Relaxed structures from a DFT study of Ti(CH3CH(CH3)OH)(CH3CH(CH3)O)(NH2) adsorbed on N/Ti-terminated TiN(100)

They can include metastable forms and reference structures, such as a clean host or a free molecule. Learned potentials proposed many of the starting structures, and made any amorphous part.

A slab (C6H17N61O2Ti61), relaxed in rev-vdW-DF2 with the first 60 atoms held:
147
Lattice="12.3329 0 0 -5.8037 10.882 0 0 0 25" pbc="T T F"
N 0.01 0 6
Ti 7.627 0.363 6
N 2.912 0.726 6
Ti 10.529 1.088 6
N 5.814 1.451 6
Ti 1.098 1.814 6
N 8.716 2.176 6
Ti 4 2.539 6
N -0.715 2.902 6
Ti 6.902 3.265 6
N 2.186 3.627 6
Ti 9.804 3.99 6
N 5.088 4.353 6
Ti 0.373 4.715 6
N 7.99 5.078 6
Ti 3.275 5.441 6
N -1.441 5.804 6
Ti 6.177 6.167 6
N 1.461 6.529 6
Ti -3.255 6.892 6
N 4.363 7.255 6
Ti -0.353 7.617 6
N 7.265 7.98 6
Ti 2.549 8.343 6
N -2.166 8.706 6
Ti 5.451 9.068 6
N 0.736 9.431 6
Ti -3.98 9.794 6
N 3.637 10.156 6
Ti -1.078 10.519 6
Ti 0.01 0 8.115
N 7.627 0.363 8.115
Ti 2.912 0.726 8.115
N 10.529 1.088 8.115
Ti 5.814 1.451 8.115
N 1.098 1.814 8.115
Ti 8.716 2.176 8.115
N 4 2.539 8.115
Ti -0.715 2.902 8.115
N 6.902 3.265 8.115
Ti 2.186 3.627 8.115
N 9.804 3.99 8.115
Ti 5.088 4.353 8.115
N 0.373 4.715 8.115
Ti 7.99 5.078 8.115
N 3.275 5.441 8.115
Ti -1.441 5.804 8.115
N 6.177 6.167 8.115
Ti 1.461 6.529 8.115
N -3.255 6.892 8.115
Ti 4.363 7.255 8.115
N -0.353 7.617 8.115
Ti 7.265 7.98 8.115
N 2.549 8.343 8.115
Ti -2.166 8.706 8.115
N 5.451 9.068 8.115
Ti 0.736 9.431 8.115
N -3.98 9.794 8.115
Ti 3.637 10.156 8.115
N -1.078 10.519 8.115
Ti 7.629 0.366 10.212
N 2.912 0.725 10.247
Ti 10.546 1.079 10.227
N 5.814 1.449 10.243
Ti 1.098 1.784 10.237
N 8.718 2.176 10.245
Ti 4.002 2.543 10.222
N -0.713 2.902 10.245
Ti 6.897 3.268 10.216
N 2.182 3.625 10.244
Ti 9.8 3.989 10.213
N 5.089 4.354 10.245
Ti 0.375 4.719 10.213
N 7.992 5.082 10.245
Ti 3.28 5.438 10.214
N -1.442 5.804 10.24
Ti 6.176 6.167 10.225
N 1.459 6.53 10.243
Ti -3.252 6.913 10.224
N 4.365 7.259 10.246
Ti -0.37 7.629 10.234
Ti 2.549 8.338 10.213
Ti 5.471 9.085 10.23
N 0.735 9.434 10.243
N 3.638 10.155 10.243
Ti -1.102 10.512 10.232
N 7.266 7.981 10.26
N -2.169 8.706 10.253
Ti -3.978 9.795 10.336
N -5.79 10.879 10.251
Ti 5.839 1.455 12.233
Ti 8.722 2.175 12.235
Ti -0.713 2.916 12.233
Ti 2.177 3.651 12.234
Ti 5.092 4.357 12.238
Ti 7.997 5.06 12.237
Ti -1.443 5.787 12.23
Ti 1.456 6.534 12.233
Ti 4.343 7.252 12.238
Ti 0.746 9.442 12.232
Ti 3.622 10.149 12.23
Ti 2.957 0.805 12.297
Ti 7.219 7.908 12.286
Ti 12.281 0.025 12.367
N 7.629 0.366 12.391
N 10.511 1.098 12.389
N 1.096 1.845 12.387
N 4.011 2.556 12.407
N 6.906 3.264 12.392
N 9.803 3.989 12.393
N 0.374 4.718 12.391
N 3.271 5.444 12.391
N 6.171 6.157 12.408
N -3.258 6.866 12.361
N -0.335 7.605 12.392
N 2.547 8.342 12.392
Ti -2.102 8.672 12.355
N 5.426 9.053 12.375
N -3.971 9.794 12.403
N -1.046 10.535 12.368
Ti -3.823 9.964 14.31
O -2.351 8.72 14.508
N 6.604 10.735 14.596
H -2.042 6.706 14.739
H 2.735 2.509 14.941
H 5.818 10.133 14.857
H 4.632 0.735 15.01
H -0.109 0.79 14.975
H 0.121 7.956 15.01
C -1.992 7.631 15.356
C -0.564 7.805 15.857
C 2.738 2.55 16.042
C 4.656 0.895 16.101
H 8.32 7.359 16.09
O 2.379 0.135 16.223
H 5.349 1.718 16.325
H 1.713 2.754 16.392
H 3.377 3.387 16.36
H -0.24 6.909 16.409
H 1.463 0.365 16.48
C -2.996 7.486 16.494
H -0.493 8.672 16.532
C 3.27 1.242 16.602
H -0.771 10.86 16.573
H -2.755 6.608 17.112
H -2.98 8.38 17.137
H 3.266 1.272 17.706

A slab (C6H17N61O2Ti61), relaxed in rev-vdW-DF2 with the first 60 atoms held:
147
Lattice="12.3329 0 0 -5.8037 10.882 0 0 0 25" pbc="T T F"
N 0.01 0 6
Ti 7.627 0.363 6
N 2.912 0.726 6
Ti 10.529 1.088 6
N 5.814 1.451 6
Ti 1.098 1.814 6
N 8.716 2.176 6
Ti 4 2.539 6
N -0.715 2.902 6
Ti 6.902 3.265 6
N 2.186 3.627 6
Ti 9.804 3.99 6
N 5.088 4.353 6
Ti 0.373 4.715 6
N 7.99 5.078 6
Ti 3.275 5.441 6
N -1.441 5.804 6
Ti 6.177 6.167 6
N 1.461 6.529 6
Ti -3.255 6.892 6
N 4.363 7.255 6
Ti -0.353 7.617 6
N 7.265 7.98 6
Ti 2.549 8.343 6
N -2.166 8.706 6
Ti 5.451 9.068 6
N 0.736 9.431 6
Ti -3.98 9.794 6
N 3.637 10.156 6
Ti -1.078 10.519 6
Ti 0.01 0 8.115
N 7.627 0.363 8.115
Ti 2.912 0.726 8.115
N 10.529 1.088 8.115
Ti 5.814 1.451 8.115
N 1.098 1.814 8.115
Ti 8.716 2.176 8.115
N 4 2.539 8.115
Ti -0.715 2.902 8.115
N 6.902 3.265 8.115
Ti 2.186 3.627 8.115
N 9.804 3.99 8.115
Ti 5.088 4.353 8.115
N 0.373 4.715 8.115
Ti 7.99 5.078 8.115
N 3.275 5.441 8.115
Ti -1.441 5.804 8.115
N 6.177 6.167 8.115
Ti 1.461 6.529 8.115
N -3.255 6.892 8.115
Ti 4.363 7.255 8.115
N -0.353 7.617 8.115
Ti 7.265 7.98 8.115
N 2.549 8.343 8.115
Ti -2.166 8.706 8.115
N 5.451 9.068 8.115
Ti 0.736 9.431 8.115
N -3.98 9.794 8.115
Ti 3.637 10.156 8.115
N -1.078 10.519 8.115
N 0.009 0.003 10.242
Ti 7.627 0.362 10.213
N 2.909 0.726 10.244
Ti 10.543 1.111 10.235
N 5.816 1.45 10.241
Ti 1.087 1.83 10.224
N 8.718 2.179 10.244
Ti 3.999 2.541 10.219
Ti 6.9 3.258 10.216
Ti 9.827 3.997 10.23
N 5.086 4.356 10.246
N 7.99 5.076 10.245
Ti 3.25 5.445 10.23
N -1.442 5.804 10.25
Ti 6.175 6.171 10.215
Ti -3.253 6.892 10.216
N 4.36 7.255 10.245
Ti -0.341 7.591 10.236
N 7.263 7.981 10.242
Ti 2.536 8.321 10.228
N -2.162 8.707 10.246
Ti 5.45 9.07 10.217
N 0.735 9.427 10.246
Ti -3.984 9.793 10.216
N 3.637 10.156 10.247
Ti -1.073 10.523 10.216
N -0.713 2.905 10.251
N 2.186 3.627 10.26
Ti 0.369 4.716 10.341
N 1.458 6.524 10.251
Ti 2.914 0.709 12.235
Ti 5.814 1.451 12.237
Ti 8.7 2.182 12.233
Ti 5.103 4.361 12.237
Ti 7.969 5.07 12.233
Ti 4.378 7.255 12.233
Ti 7.261 7.982 12.235
Ti -2.168 8.728 12.235
Ti 0.727 9.442 12.234
Ti 3.638 10.157 12.233
Ti -5.784 10.868 12.232
Ti 2.265 3.583 12.287
Ti -1.52 5.852 12.303
N 7.626 0.364 12.388
N 10.518 1.067 12.389
N 1.113 1.793 12.363
N 4.01 2.533 12.404
Ti -0.753 2.849 12.354
N 6.901 3.264 12.394
N 9.768 3.987 12.368
N 0.366 4.71 12.4
N 3.302 5.44 12.38
N 6.176 6.17 12.395
Ti 1.499 6.575 12.374
N -3.272 6.902 12.408
N -0.364 7.646 12.385
N 2.562 8.363 12.383
N 5.452 9.068 12.389
N -3.981 9.794 12.397
N -1.076 10.521 12.393
Ti 0.161 4.786 14.307
O -0.579 3 14.507
N 1.42 6.4 14.59
H -0.049 1.031 14.736
H 2.374 6.265 14.933
H 9.821 1.272 15.027
H 1.073 7.29 14.968
H -2.748 6.914 15.071
C -0.456 1.862 15.355
H 9.733 4.56 15.818
C 10.504 1.447 15.871
H 1.516 2.42 16.055
C -2.9 6.674 16.134
O -0.803 5.415 16.18
H 8.35 6.616 16.321
H 10.577 0.515 16.454
C 0.541 2.131 16.477
H 10.077 2.229 16.517
C -2.237 5.356 16.488
H -0.429 6.249 16.523
H -2.496 7.494 16.753
H 0.68 1.23 17.094
H 0.187 2.948 17.125
C -2.421 4.955 17.942
H -1.894 4.017 18.162
H 8.843 4.812 18.16
H -2.039 5.738 18.616

A slab (C6H17N61O2Ti61), relaxed in rev-vdW-DF2 with the first 60 atoms held:
147
Lattice="12.3329 0 0 -5.8037 10.882 0 0 0 25" pbc="T T F"
N 0.01 0 6
Ti 7.627 0.363 6
N 2.912 0.726 6
Ti 10.529 1.088 6
N 5.814 1.451 6
Ti 1.098 1.814 6
N 8.716 2.176 6
Ti 4 2.539 6
N -0.715 2.902 6
Ti 6.902 3.265 6
N 2.186 3.627 6
Ti 9.804 3.99 6
N 5.088 4.353 6
Ti 0.373 4.715 6
N 7.99 5.078 6
Ti 3.275 5.441 6
N -1.441 5.804 6
Ti 6.177 6.167 6
N 1.461 6.529 6
Ti -3.255 6.892 6
N 4.363 7.255 6
Ti -0.353 7.617 6
N 7.265 7.98 6
Ti 2.549 8.343 6
N -2.166 8.706 6
Ti 5.451 9.068 6
N 0.736 9.431 6
Ti -3.98 9.794 6
N 3.637 10.156 6
Ti -1.078 10.519 6
Ti 0.01 0 8.115
N 7.627 0.363 8.115
Ti 2.912 0.726 8.115
N 10.529 1.088 8.115
Ti 5.814 1.451 8.115
N 1.098 1.814 8.115
Ti 8.716 2.176 8.115
N 4 2.539 8.115
Ti -0.715 2.902 8.115
N 6.902 3.265 8.115
Ti 2.186 3.627 8.115
N 9.804 3.99 8.115
Ti 5.088 4.353 8.115
N 0.373 4.715 8.115
Ti 7.99 5.078 8.115
N 3.275 5.441 8.115
Ti -1.441 5.804 8.115
N 6.177 6.167 8.115
Ti 1.461 6.529 8.115
N -3.255 6.892 8.115
Ti 4.363 7.255 8.115
N -0.353 7.617 8.115
Ti 7.265 7.98 8.115
N 2.549 8.343 8.115
Ti -2.166 8.706 8.115
N 5.451 9.068 8.115
Ti 0.736 9.431 8.115
N -3.98 9.794 8.115
Ti 3.637 10.156 8.115
N -1.078 10.519 8.115
N 0.011 0 10.25
Ti 7.652 0.358 10.23
N 2.912 0.728 10.245
N 5.816 1.447 10.246
Ti 1.075 1.807 10.23
Ti 4.002 2.546 10.216
Ti 6.903 3.263 10.219
N 2.184 3.625 10.245
Ti 9.815 3.974 10.224
N 5.087 4.354 10.241
Ti 0.359 4.693 10.235
N 7.993 5.078 10.244
Ti 3.275 5.442 10.213
N -1.44 5.801 10.241
Ti 6.172 6.163 10.216
N 1.461 6.53 10.247
Ti -3.251 6.893 10.216
N 4.363 7.259 10.246
Ti -0.352 7.616 10.217
N 7.26 7.979 10.247
Ti 2.562 8.365 10.228
N -2.165 8.705 10.242
Ti 5.44 9.095 10.236
N 0.738 9.431 10.245
Ti -3.982 9.794 10.216
Ti -1.077 10.515 10.216
Ti 10.533 1.088 10.341
N 8.716 2.177 10.26
N -0.718 2.899 10.251
N 3.64 10.162 10.251
Ti 2.933 0.734 12.233
Ti 5.799 1.443 12.237
Ti 2.202 3.622 12.233
Ti 5.088 4.353 12.237
Ti 7.988 5.095 12.234
Ti -1.451 5.819 12.232
Ti 1.46 6.529 12.232
Ti 4.372 7.244 12.234
Ti 7.266 7.958 12.236
Ti -2.163 8.704 12.235
Ti 0.72 9.431 12.234
Ti 8.637 2.221 12.286
Ti -5.715 10.834 12.304
N 7.601 0.364 12.381
N 10.536 1.094 12.4
N 1.133 1.818 12.369
N 4.002 2.54 12.394
Ti -0.678 2.956 12.353
N 6.892 3.272 12.404
N 9.788 4.011 12.361
N 0.384 4.737 12.388
N 3.276 5.44 12.388
N 6.175 6.165 12.393
N -3.253 6.892 12.397
N -0.353 7.618 12.389
N 2.537 8.323 12.383
N 5.462 9.04 12.384
N -3.963 9.784 12.408
Ti 3.6 10.112 12.375
N -1.078 10.516 12.395
Ti 10.744 1.021 14.307
O -0.862 2.815 14.508
N 3.691 10.284 14.59
H -1.445 4.772 14.706
H 2.74 10.414 14.947
H 1.023 4.588 15.029
H 4.048 9.397 14.965
H -4.382 9.92 15.075
C -1.024 3.96 15.34
H 1.134 1.381 15.829
C 0.331 4.419 15.867
H 9.34 3.367 16.02
C -4.243 10.17 16.138
O 11.723 0.419 16.18
H -3.165 10.297 16.322
H 0.227 5.363 16.424
C 0.818 0.562 16.494
H 0.765 3.665 16.54
C 10.303 3.681 16.452
H 5.593 10.448 16.524
H -4.592 9.326 16.757
H 10.666 2.88 17.114
H -2.196 4.586 17.057
C 0.972 0.968 17.95
H 2.029 1.175 18.173
H 0.387 1.871 18.172
H 0.636 0.16 18.619

A slab (C6H17N61O2Ti61), relaxed in rev-vdW-DF2 with the first 60 atoms held:
147
Lattice="12.3329 0 0 -5.8037 10.882 0 0 0 25" pbc="T T F"
N 0.01 0 6
Ti 7.627 0.363 6
N 2.912 0.726 6
Ti 10.529 1.088 6
N 5.814 1.451 6
Ti 1.098 1.814 6
N 8.716 2.176 6
Ti 4 2.539 6
N -0.715 2.902 6
Ti 6.902 3.265 6
N 2.186 3.627 6
Ti 9.804 3.99 6
N 5.088 4.353 6
Ti 0.373 4.715 6
N 7.99 5.078 6
Ti 3.275 5.441 6
N -1.441 5.804 6
Ti 6.177 6.167 6
N 1.461 6.529 6
Ti -3.255 6.892 6
N 4.363 7.255 6
Ti -0.353 7.617 6
N 7.265 7.98 6
Ti 2.549 8.343 6
N -2.166 8.706 6
Ti 5.451 9.068 6
N 0.736 9.431 6
Ti -3.98 9.794 6
N 3.637 10.156 6
Ti -1.078 10.519 6
Ti 0.01 0 8.115
N 7.627 0.363 8.115
Ti 2.912 0.726 8.115
N 10.529 1.088 8.115
Ti 5.814 1.451 8.115
N 1.098 1.814 8.115
Ti 8.716 2.176 8.115
N 4 2.539 8.115
Ti -0.715 2.902 8.115
N 6.902 3.265 8.115
Ti 2.186 3.627 8.115
N 9.804 3.99 8.115
Ti 5.088 4.353 8.115
N 0.373 4.715 8.115
Ti 7.99 5.078 8.115
N 3.275 5.441 8.115
Ti -1.441 5.804 8.115
N 6.177 6.167 8.115
Ti 1.461 6.529 8.115
N -3.255 6.892 8.115
Ti 4.363 7.255 8.115
N -0.353 7.617 8.115
Ti 7.265 7.98 8.115
N 2.549 8.343 8.115
Ti -2.166 8.706 8.115
N 5.451 9.068 8.115
Ti 0.736 9.431 8.115
N -3.98 9.794 8.115
Ti 3.637 10.156 8.115
N -1.078 10.519 8.115
N 0.012 0.004 10.246
Ti 7.633 0.36 10.216
N 2.911 0.725 10.243
Ti 10.53 1.089 10.225
N 5.812 1.453 10.245
Ti 1.105 1.84 10.232
N 8.717 2.18 10.245
Ti 3.984 2.549 10.227
Ti 6.902 3.261 10.213
Ti 9.82 4.003 10.225
N 5.087 4.355 10.246
N 7.991 5.078 10.241
Ti 3.249 5.426 10.237
Ti 6.179 6.17 10.213
N 1.461 6.529 10.244
Ti -3.237 6.882 10.234
N 4.362 7.25 10.248
Ti -0.348 7.594 10.231
N 7.266 7.979 10.243
Ti 2.552 8.347 10.222
N -2.164 8.706 10.242
Ti 5.446 9.071 10.214
N 0.734 9.43 10.242
Ti -3.985 9.791 10.212
N 3.638 10.158 10.245
Ti -1.076 10.523 10.213
N -0.715 2.903 10.259
N 2.183 3.629 10.25
Ti 0.372 4.718 10.332
N -1.439 5.802 10.252
Ti 2.912 0.708 12.231
Ti 5.81 1.456 12.235
Ti 8.697 2.175 12.238
Ti 5.099 4.361 12.234
Ti 7.976 5.069 12.231
Ti 4.389 7.257 12.238
Ti 7.271 7.978 12.233
Ti -2.162 8.72 12.23
Ti 0.728 9.455 12.234
Ti 3.64 10.162 12.239
Ti -5.786 10.863 12.238
Ti -0.759 2.826 12.283
Ti 1.513 6.609 12.291
N 7.625 0.367 12.393
N 10.524 1.079 12.408
N 1.096 1.785 12.378
N 4.018 2.527 12.389
N 6.902 3.264 12.392
Ti 2.239 3.581 12.366
N 9.783 3.976 12.366
N 0.369 4.724 12.4
N 3.303 5.453 12.388
Ti -1.504 5.844 12.353
N 6.178 6.168 12.391
N -3.274 6.902 12.393
N -0.354 7.653 12.364
N 2.559 8.362 12.412
N 5.455 9.067 12.391
N -3.98 9.792 12.391
N -1.076 10.522 12.392
Ti 0.469 4.958 14.297
O -1.316 5.673 14.505
N 2.041 3.646 14.598
H 9.096 5.032 14.833
H 1.868 2.682 14.897
H 2.96 3.924 14.965
H -3.134 7.528 15.007
H 0.118 8.106 15.034
H 2.526 7.454 15.11
C -2.416 5.524 15.4
H 1.14 9.379 15.765
C -2.891 6.893 15.871
C 0.747 8.359 15.902
O 1.328 6.029 16.043
C 1.901 7.388 16.02
H -1.691 3.635 16.18
H 2.027 5.406 16.325
H 8.538 6.793 16.492
H -2.109 7.386 16.467
C -2.028 4.612 16.559
H 0.124 8.343 16.809
H -1.212 5.066 17.145
H 9.448 4.448 17.23
H 3.207 8.594 17.234
H 3.57 6.858 17.31
C 2.75 7.593 17.259
H 2.142 7.51 18.172
